Relaxed crystal structures

YAl3Te6 (P-31c), relaxed in r2SCAN+rVV10:
{"group": "P-31c", "cell": {"a": 12.015, "c": 6.646}, "sites": [["Y", "2c", "1/3", "2/3", 0.25], ["Al", "6h", 0.5066, 0.4934, 0.25], ["Te", "12i", 0.5659, 0.6933, 0.4893]]}

YAl3Te6 (P2/m), relaxed in r2SCAN+rVV10:
{"group": "P2/m", "cell": {"a": 7.566, "b": 12.428, "c": 7.053, "beta": 87.83}, "sites": [["Y", "1c", 0, 0, 0.5], ["Y", "1h", 0.5, 0.5, 0.5], ["Al", "4o", 0.1763, 0.1659, 0.1201], ["Al", "2n", 0.1805, 0.5, 0.124], ["Te", "4o", 0.8476, 0.1783, 0.2498], ["Te", "2n", 0.8481, 0.5, 0.241], ["Te", "2m", 0.349, 0, 0.256], ["Te", "4o", 0.3574, 0.3318, 0.2421]]}

La3YTe6 (R3), relaxed in r2SCAN+rVV10:
{"group": "R3", "cell": {"a": 8.004, "c": 21.375}, "sites": [["Y", "3a", 0, 0, 0.348], ["La", "3a", 0, 0, 0.1514], ["La", "3a", 0, 0, 0.6545], ["La", "3a", 0, 0, 0.8516], ["Te", "9b", 0.3004, 0.0052, 0.2551], ["Te", "9b", 0.7011, 0.0219, 0.7536]]}

LuAl3Te6 (P-31c), relaxed in r2SCAN+rVV10:
{"group": "P-31c", "cell": {"a": 11.831, "c": 6.646}, "sites": [["Lu", "2c", "1/3", "2/3", 0.25], ["Al", "6h", 0.5071, 0.4929, 0.25], ["Te", "12i", 0.5655, 0.6959, 0.488]]}

Al3SbTe6 (P-31c), relaxed in r2SCAN:
{"group": "P-31c", "cell": {"a": 12.401, "c": 6.628}, "sites": [["Sb", "2c", "1/3", "2/3", 0.25], ["Al", "6h", 0.5073, 0.4927, 0.25], ["Te", "12i", 0.5585, 0.6866, 0.4855]]}

LaAl3Te6 (P4/ncc), relaxed in r2SCAN+rVV10:
{"group": "P4/ncc", "origin": 2, "cell": {"a": 8.136, "c": 20.088}, "sites": [["La", "4c", 0.25, 0.25, 0.1613], ["Al", "4b", 0.75, 0.25, 0], ["Al", "8e", 0.75, 0.25, 0.165], ["Te", "8f", 0.574, 0.426, 0.25], ["Te", "16g", 0.5682, 0.0788, 0.0839]]}

AcAl3Te6 (P4/ncc), relaxed in r2SCAN+rVV10:
{"group": "P4/ncc", "origin": 2, "cell": {"a": 8.269, "c": 20.107}, "sites": [["Ac", "4c", 0.25, 0.25, 0.1612], ["Al", "4b", 0.75, 0.25, 0], ["Al", "8e", 0.75, 0.25, 0.1645], ["Te", "8f", 0.5771, 0.4229, 0.25], ["Te", "16g", 0.5744, 0.0779, 0.0835]]}
